Relaxed crystal structures

BaTa4O11 (P6322), relaxed in r2SCAN:
{"group": "P6_322", "cell": {"a": 6.316, "c": 12.463}, "sites": [["Ba", "2c", "1/3", "2/3", 0.25], ["Ta", "2d", "1/3", "2/3", 0.75], ["Ta", "6g", 0.6459, 0, 0], ["O", "4f", "1/3", "2/3", 0.0327], ["O", "6g", 0.243, 0, 0], ["O", "12i", 0.0713, 0.4349, 0.6523]]}

Ba7PbTa32O88 (P312), relaxed in r2SCAN:
{"group": "P312", "cell": {"a": 12.62, "c": 12.457}, "sites": [["Ba", "1a", 0, 0, 0], ["Ba", "3j", 0.4998, 0.5002, 0], ["Ba", "3k", 0.8329, 0.1671, 0.5], ["Pb", "1d", "1/3", "2/3", 0.5], ["Ta", "1b", 0, 0, 0.5], ["Ta", "1c", "1/3", "2/3", 0], ["Ta", "3j", 0.8331, 0.1669, 0], ["Ta", "3k", 0.4981, 0.5019, 0.5], ["Ta", "6l", 0.1667, 0.0111, 0.7499], ["Ta", "6l", 0.1675, 0.51, 0.7498], ["Ta", "6l", 0.3439, 0.0107, 0.2502], ["Ta", "6l", 0.4894, 0.1555, 0.7495], ["O", "2g", 0, 0, 0.2168], ["O", "2h", "1/3", "2/3", 0.2823], ["O", "6l", 0.0008, 0.5002, 0.7822], ["O", "6l", 0.0438, 0.2104, 0.2499], ["O", "6l", 0.045, 0.333, 0.7489], ["O", "6l", 0.1313, 0.0154, 0.5975], ["O", "6l", 0.1371, 0.5186, 0.5962], ["O", "6l", 0.1662, 0.4534, 0.2489], ["O", "6l", 0.2025, 0.5506, 0.9022], ["O", "6l", 0.2027, 0.0507, 0.9025], ["O", "6l", 0.3337, 0.1668, 0.7168], ["O", "6l", 0.3491, 0.0512, 0.0977], ["O", "6l", 0.3834, 0.0136, 0.4025], ["O", "6l", 0.4497, 0.1516, 0.9019], ["O", "6l", 0.4828, 0.1121, 0.5977], ["O", "6l", 0.545, 0.2115, 0.2513]]}

Ba7CdTa32O88 (P312), relaxed in r2SCAN:
{"group": "P312", "cell": {"a": 12.596, "c": 12.451}, "sites": [["Ba", "1a", 0, 0, 0], ["Ba", "3j", 0.4993, 0.5007, 0], ["Ba", "3k", 0.832, 0.168, 0.5], ["Cd", "1d", "1/3", "2/3", 0.5], ["Ta", "1b", 0, 0, 0.5], ["Ta", "1c", "1/3", "2/3", 0], ["Ta", "3j", 0.8329, 0.1671, 0], ["Ta", "3k", 0.4946, 0.5054, 0.5], ["Ta", "6l", 0.1667, 0.0126, 0.7496], ["Ta", "6l", 0.1687, 0.5096, 0.7495], ["Ta", "6l", 0.3442, 0.0113, 0.2505], ["Ta", "6l", 0.4889, 0.1541, 0.7489], ["O", "2g", 0, 0, 0.2159], ["O", "2h", "1/3", "2/3", 0.2769], ["O", "6l", 0.0021, 0.5007, 0.7817], ["O", "6l", 0.0411, 0.2074, 0.2499], ["O", "6l", 0.0444, 0.3322, 0.7476], ["O", "6l", 0.1317, 0.0156, 0.5972], ["O", "6l", 0.149, 0.5263, 0.5942], ["O", "6l", 0.1653, 0.4504, 0.2476], ["O", "6l", 0.2024, 0.5496, 0.9024], ["O", "6l", 0.2035, 0.0506, 0.9028], ["O", "6l", 0.3344, 0.1672, 0.2842], ["O", "6l", 0.3501, 0.0519, 0.0978], ["O", "6l", 0.382, 0.0107, 0.4029], ["O", "6l", 0.4507, 0.1519, 0.901], ["O", "6l", 0.4788, 0.1046, 0.5977], ["O", "6l", 0.5446, 0.2109, 0.2539]]}

Ba7GeTa32O88 (P312), relaxed in r2SCAN:
{"group": "P312", "cell": {"a": 12.598, "c": 12.449}, "sites": [["Ba", "1a", 0, 0, 0], ["Ba", "3j", 0.4996, 0.5004, 0], ["Ba", "3k", 0.832, 0.168, 0.5], ["Ge", "1d", "1/3", "2/3", 0.5], ["Ta", "1b", 0, 0, 0.5], ["Ta", "1c", "1/3", "2/3", 0], ["Ta", "3j", 0.8329, 0.1671, 0], ["Ta", "3k", 0.4945, 0.5055, 0.5], ["Ta", "6l", 0.1667, 0.0117, 0.7496], ["Ta", "6l", 0.1687, 0.5104, 0.7497], ["Ta", "6l", 0.3442, 0.0111, 0.2505], ["Ta", "6l", 0.489, 0.1544, 0.7486], ["O", "2g", 0, 0, 0.2164], ["O", "2h", "1/3", "2/3", 0.279], ["O", "6l", 0.0018, 0.5005, 0.7818], ["O", "6l", 0.0425, 0.209, 0.2499], ["O", "6l", 0.045, 0.3329, 0.7474], ["O", "6l", 0.1317, 0.0156, 0.5973], ["O", "6l", 0.1477, 0.5252, 0.594], ["O", "6l", 0.1658, 0.4522, 0.2476], ["O", "6l", 0.2025, 0.5499, 0.9024], ["O", "6l", 0.2033, 0.0506, 0.9026], ["O", "6l", 0.3341, 0.167, 0.716], ["O", "6l", 0.3499, 0.0517, 0.0978], ["O", "6l", 0.382, 0.0107, 0.4029], ["O", "6l", 0.4504, 0.1518, 0.9011], ["O", "6l", 0.4795, 0.1059, 0.5977], ["O", "6l", 0.5445, 0.211, 0.2536]]}

Ba7ZnTa32O88 (P312), relaxed in r2SCAN:
{"group": "P312", "cell": {"a": 12.574, "c": 12.447}, "sites": [["Ba", "1a", 0, 0, 0], ["Ba", "3j", 0.4992, 0.5008, 0], ["Ba", "3k", 0.8312, 0.1688, 0.5], ["Zn", "1d", "1/3", "2/3", 0.5], ["Ta", "1b", 0, 0, 0.5], ["Ta", "1c", "1/3", "2/3", 0], ["Ta", "3j", 0.8328, 0.1672, 0], ["Ta", "3k", 0.4912, 0.5088, 0.5], ["Ta", "6l", 0.1668, 0.0131, 0.7494], ["Ta", "6l", 0.1697, 0.51, 0.7496], ["Ta", "6l", 0.3445, 0.0117, 0.2509], ["Ta", "6l", 0.4884, 0.153, 0.7481], ["O", "2g", 0, 0, 0.2153], ["O", "2h", "1/3", "2/3", 0.2709], ["O", "6l", 0.0031, 0.5011, 0.7815], ["O", "6l", 0.0397, 0.2059, 0.2499], ["O", "6l", 0.0443, 0.332, 0.7467], ["O", "6l", 0.132, 0.0157, 0.5969], ["O", "6l", 0.1596, 0.5337, 0.5928], ["O", "6l", 0.1649, 0.4491, 0.2466], ["O", "6l", 0.2022, 0.5485, 0.9029], ["O", "6l", 0.2041, 0.0505, 0.903], ["O", "6l", 0.3349, 0.1673, 0.7149], ["O", "6l", 0.3508, 0.0525, 0.098], ["O", "6l", 0.3805, 0.0078, 0.4033], ["O", "6l", 0.4515, 0.1522, 0.9001], ["O", "6l", 0.4754, 0.0983, 0.5978], ["O", "6l", 0.5442, 0.2104, 0.2562]]}

Ba7SrTa32O88 (P312), relaxed in r2SCAN:
{"group": "P312", "cell": {"a": 12.618, "c": 12.45}, "sites": [["Ba", "1a", 0, 0, 0], ["Ba", "3j", 0.4997, 0.5003, 0], ["Ba", "3k", 0.8328, 0.1672, 0.5], ["Sr", "1d", "1/3", "2/3", 0.5], ["Ta", "1b", 0, 0, 0.5], ["Ta", "1c", "1/3", "2/3", 0], ["Ta", "3j", 0.8331, 0.1669, 0], ["Ta", "3k", 0.4977, 0.5023, 0.5], ["Ta", "6l", 0.1667, 0.0099, 0.7498], ["Ta", "6l", 0.1676, 0.5114, 0.7492], ["Ta", "6l", 0.3441, 0.0105, 0.2501], ["Ta", "6l", 0.4893, 0.1557, 0.7494], ["O", "2g", 0, 0, 0.2174], ["O", "2h", "1/3", "2/3", 0.2847], ["O", "6l", 0.0005, 0.5001, 0.7823], ["O", "6l", 0.0455, 0.2124, 0.2499], ["O", "6l", 0.0456, 0.3339, 0.7486], ["O", "6l", 0.1313, 0.0153, 0.5976], ["O", "6l", 0.138, 0.519, 0.5954], ["O", "6l", 0.1667, 0.4556, 0.2491], ["O", "6l", 0.2026, 0.0506, 0.9023], ["O", "6l", 0.2026, 0.5508, 0.902], ["O", "6l", 0.3334, 0.1667, 0.283], ["O", "6l", 0.349, 0.0511, 0.0976], ["O", "6l", 0.3833, 0.0134, 0.4025], ["O", "6l", 0.4496, 0.1516, 0.9019], ["O", "6l", 0.4827, 0.1119, 0.5977], ["O", "6l", 0.5449, 0.2115, 0.2514]]}

Ba7SnTa32O88 (P312), relaxed in r2SCAN:
{"group": "P312", "cell": {"a": 12.614, "c": 12.453}, "sites": [["Ba", "1a", 0, 0, 0], ["Ba", "3j", 0.4998, 0.5002, 0], ["Ba", "3k", 0.8327, 0.1673, 0.5], ["Sn", "1d", "1/3", "2/3", 0.5], ["Ta", "1b", 0, 0, 0.5], ["Ta", "1c", "1/3", "2/3", 0], ["Ta", "3j", 0.8331, 0.1669, 0], ["Ta", "3k", 0.4971, 0.5029, 0.5], ["Ta", "6l", 0.1667, 0.0104, 0.7498], ["Ta", "6l", 0.1678, 0.5111, 0.7496], ["Ta", "6l", 0.3441, 0.0106, 0.2502], ["Ta", "6l", 0.4892, 0.1554, 0.7492], ["O", "2g", 0, 0, 0.2172], ["O", "2h", "1/3", "2/3", 0.2827], ["O", "6l", 0.0008, 0.5001, 0.7822], ["O", "6l", 0.0447, 0.2115, 0.2499], ["O", "6l", 0.0454, 0.3336, 0.7483], ["O", "6l", 0.1314, 0.0154, 0.5975], ["O", "6l", 0.1405, 0.5208, 0.5951], ["O", "6l", 0.1665, 0.4548, 0.2486], ["O", "6l", 0.2028, 0.0506, 0.9024], ["O", "6l", 0.2025, 0.5506, 0.9022], ["O", "6l", 0.3336, 0.1668, 0.2832], ["O", "6l", 0.3492, 0.0513, 0.0977], ["O", "6l", 0.3831, 0.0129, 0.4026], ["O", "6l", 0.4498, 0.1516, 0.9017], ["O", "6l", 0.4819, 0.1105, 0.5977], ["O", "6l", 0.5449, 0.2114, 0.2519]]}

Ba7CaTa32O88 (P312), relaxed in r2SCAN:
{"group": "P312", "cell": {"a": 12.605, "c": 12.442}, "sites": [["Ba", "1a", 0, 0, 0], ["Ba", "3j", 0.4995, 0.5005, 0], ["Ba", "3k", 0.8323, 0.1677, 0.5], ["Ca", "1d", "1/3", "2/3", 0.5], ["Ta", "1b", 0, 0, 0.5], ["Ta", "1c", "1/3", "2/3", 0], ["Ta", "3j", 0.8329, 0.1671, 0], ["Ta", "3k", 0.4955, 0.5045, 0.5], ["Ta", "6l", 0.1668, 0.0105, 0.7497], ["Ta", "6l", 0.1683, 0.5112, 0.749], ["Ta", "6l", 0.3442, 0.0107, 0.2503], ["Ta", "6l", 0.4891, 0.1549, 0.7488], ["O", "2g", 0, 0, 0.2171], ["O", "2h", "1/3", "2/3", 0.2831], ["O", "6l", 0.0013, 0.5003, 0.7819], ["O", "6l", 0.0443, 0.2111, 0.2498], ["O", "6l", 0.0455, 0.3337, 0.7476], ["O", "6l", 0.1316, 0.0156, 0.5974], ["O", "6l", 0.1448, 0.5232, 0.5939], ["O", "6l", 0.1664, 0.4544, 0.2483], ["O", "6l", 0.203, 0.0506, 0.9024], ["O", "6l", 0.2026, 0.5505, 0.9019], ["O", "6l", 0.3338, 0.1669, 0.2836], ["O", "6l", 0.3495, 0.0514, 0.0977], ["O", "6l", 0.3824, 0.0116, 0.4028], ["O", "6l", 0.4501, 0.1517, 0.9014], ["O", "6l", 0.4805, 0.1078, 0.5977], ["O", "6l", 0.5447, 0.2112, 0.2529]]}

Ba7MgTa32O88 (P312), relaxed in r2SCAN:
{"group": "P312", "cell": {"a": 12.578, "c": 12.442}, "sites": [["Ba", "1a", 0, 0, 0], ["Ba", "3j", 0.4992, 0.5008, 0], ["Ba", "3k", 0.8313, 0.1687, 0.5], ["Mg", "1d", "1/3", "2/3", 0.5], ["Ta", "1b", 0, 0, 0.5], ["Ta", "1c", "1/3", "2/3", 0], ["Ta", "3j", 0.8327, 0.1673, 0], ["Ta", "3k", 0.4915, 0.5085, 0.5], ["Ta", "6l", 0.1668, 0.013, 0.7494], ["Ta", "6l", 0.1694, 0.5099, 0.7494], ["Ta", "6l", 0.3444, 0.0115, 0.2508], ["Ta", "6l", 0.4886, 0.1533, 0.748], ["O", "2g", 0, 0, 0.2156], ["O", "2h", "1/3", "2/3", 0.2731], ["O", "6l", 0.0029, 0.5011, 0.7815], ["O", "6l", 0.0402, 0.2065, 0.2499], ["O", "6l", 0.0444, 0.3322, 0.7466], ["O", "6l", 0.132, 0.0157, 0.597], ["O", "6l", 0.1581, 0.5326, 0.5927], ["O", "6l", 0.1652, 0.4496, 0.2468], ["O", "6l", 0.2023, 0.5489, 0.9026], ["O", "6l", 0.2039, 0.0505, 0.9029], ["O", "6l", 0.3347, 0.1673, 0.7151], ["O", "6l", 0.3506, 0.0523, 0.0979], ["O", "6l", 0.3806, 0.008, 0.4033], ["O", "6l", 0.4513, 0.1521, 0.9003], ["O", "6l", 0.4762, 0.0996, 0.5977], ["O", "6l", 0.5443, 0.2105, 0.2559]]}
